Relaxed structures: P42/mnm RuO2(100) on I41/amd ZrSiO4(110)

2 cells of RuO2(100) on 1 of ZrSiO4(110), with [011] along [1-1-1]; the film is strained by +4.5% and −3.7% in the plane and −1.3% along its normal. The learned potential PET-MAD placed the film on the substrate, for up to three pairs of terminations. DFT then relaxed up to 6 Å on each side of the interface, with the rest of the substrate held and the rest of the film rigid, and the same atoms of each slab alone.

The interface (56 O, 12 Ru, 8 Si and 8 Zr atoms), relaxed in r2SCAN+rVV10:
84
Lattice="5.5484 0 0 -2.3155 5.0422 0 0 0 44.8" pbc="T T F"
O 4.196 1.093 6.541
O -0.949 3.938 6.527
Si -1.157 2.52 7.329
Zr 0.456 5.04 7.572
O 3.038 2.237 8.272
O 0.185 2.816 8.286
O 1.321 0.418 8.972
O 1.903 4.628 8.981
Si 5.547 0.001 9.829
Zr 1.616 2.522 9.801
O -0.136 1.362 10.689
O 3.372 3.679 10.684
O 2.636 1.364 11.281
O 0.598 3.677 11.284
Si 2.774 0 12.149
Zr -1.158 2.521 12.149
O 4.078 0.438 13.011
O -0.846 4.604 13.011
O 0.312 2.083 13.623
O 2.921 2.959 13.623
Zr 0 0 14.485
Si 1.616 2.521 14.485
O 1.762 1.153 15.346
O 1.471 3.889 15.346
O 4.537 1.153 15.959
O -1.304 3.889 15.959
Zr 2.774 0 16.82
Si -1.158 2.521 16.82
O 3.086 2.083 17.681
O 0.147 2.959 17.681
O 1.304 0.438 18.294
O 1.929 4.604 18.294
Si 0 0 19.155
Zr 1.616 2.521 19.155
O -0.152 1.374 20.004
O 3.37 3.686 20.04
O 2.636 1.374 20.637
O 0.577 3.701 20.576
Zr 4.389 2.506 21.497
Si 0.49 5.04 21.472
O 4.13 0.4 22.323
O -0.799 4.603 22.378
O 0.446 2.116 22.792
O 2.946 2.841 23.064
Zr 0.098 0.015 23.798
Si 1.549 2.606 23.918
O 1.725 4.03 24.712
O 0.802 1.599 25.03
O -0.917 4.122 25.198
O 3.399 1.45 25.315
Ru -0.807 2.415 26.245
Ru 0.671 4.859 26.237
O 4.619 0.601 27.106
O 0.724 3.153 27.218
O 1.853 0.638 27.525
O 3.488 3.137 27.496
Ru -2.015 4.887 28.41
Ru 1.961 2.349 28.456
O 0.401 1.559 29.365
O 2.024 4.084 29.38
O 3.183 1.554 29.7
O -0.771 4.09 29.688
Ru -0.841 2.36 30.634
Ru 0.773 4.876 30.636
O 4.626 0.63 31.569
O 0.694 3.152 31.569
O 1.849 0.636 31.884
O 3.466 3.157 31.884
Ru 1.941 2.345 32.832
Ru -1.99 4.866 32.832
O 0.405 1.551 33.762
O 2.022 4.072 33.762
O 3.18 1.551 34.109
O -0.752 4.072 34.109
Ru -0.828 2.341 35.037
Ru 0.789 4.862 35.037
O 4.639 0.616 35.996
O 0.707 3.137 35.996
O 1.908 0.587 36.372
O 3.524 3.108 36.372
Ru 1.882 2.384 37.246
Ru -2.05 4.905 37.246
O 0.664 1.387 38.279
O 2.28 3.908 38.279

The slab of I41/amd ZrSiO4(110) alone (32 O, 8 Si and 8 Zr atoms), relaxed in r2SCAN+rVV10:
48
Lattice="5.5484 0 0 -2.3155 5.0422 0 0 0 32" pbc="T T F"
O 4.196 1.093 6.892
O -0.949 3.938 6.878
Si -1.157 2.52 7.68
Zr 0.456 5.04 7.923
O 3.038 2.237 8.623
O 0.185 2.816 8.637
O 1.321 0.418 9.323
O 1.903 4.628 9.332
Si 5.547 0.001 10.179
Zr 1.616 2.522 10.152
O -0.136 1.362 11.039
O 3.372 3.679 11.034
O 2.636 1.364 11.632
O 0.598 3.677 11.634
Si 2.774 0 12.5
Zr -1.158 2.521 12.5
O 4.078 0.438 13.361
O -0.846 4.604 13.361
O 0.312 2.083 13.974
O 2.921 2.959 13.974
Zr 0 0 14.835
Si 1.616 2.521 14.835
O 1.762 1.153 15.696
O 1.471 3.889 15.696
O 4.537 1.153 16.309
O -1.304 3.889 16.309
Zr 2.774 0 17.171
Si -1.158 2.521 17.171
O 3.086 2.083 18.032
O 0.147 2.959 18.032
O 1.304 0.438 18.645
O 1.929 4.604 18.645
Si 0 0 19.506
Zr 1.616 2.521 19.506
O -0.141 1.365 20.374
O 3.374 3.678 20.374
O 2.631 1.363 20.971
O 0.602 3.679 20.97
Si 2.774 0 21.826
Zr -1.157 2.521 21.851
O 4.099 0.422 22.677
O -0.865 4.62 22.677
O 0.27 2.223 23.372
O 2.964 2.819 23.373
Zr 0 -0.001 24.089
Si 1.616 2.521 24.318
O 1.43 1.093 25.109
O 1.802 3.949 25.108

The strained slab of P42/mnm RuO2(100) alone (24 O and 12 Ru atoms), relaxed in r2SCAN+rVV10:
36
Lattice="5.5484 0 0 -2.3155 5.0422 0 0 0 26.88" pbc="T T F"
O 3.567 1.343 6.941
O -0.364 3.863 6.941
Ru -0.749 2.331 7.968
Ru 0.868 4.852 7.969
O 4.838 0.527 8.82
O 0.905 3.049 8.822
O 2.018 0.557 9.23
O 3.635 3.078 9.23
Ru 2.087 2.292 10.17
Ru -1.844 4.812 10.171
O 0.528 1.513 11.083
O 2.144 4.033 11.083
O 3.302 1.513 11.452
O -0.628 4.032 11.451
Ru -0.703 2.302 12.378
Ru 0.914 4.823 12.378
O 4.767 0.573 13.31
O 0.835 3.094 13.31
O 1.99 0.578 13.624
O 3.607 3.099 13.624
Ru 2.083 2.287 14.573
Ru -1.849 4.808 14.573
O 0.546 1.493 15.502
O 2.163 4.014 15.502
O 3.321 1.493 15.85
O -0.61 4.014 15.85
Ru -0.686 2.284 16.777
Ru 0.93 4.805 16.777
O 4.78 0.558 17.736
O 0.848 3.079 17.736
O 2.049 0.529 18.113
O 3.665 3.05 18.113
Ru 2.023 2.326 18.986
Ru -1.909 4.848 18.986
O 0.805 1.329 20.02
O 2.421 3.85 20.02
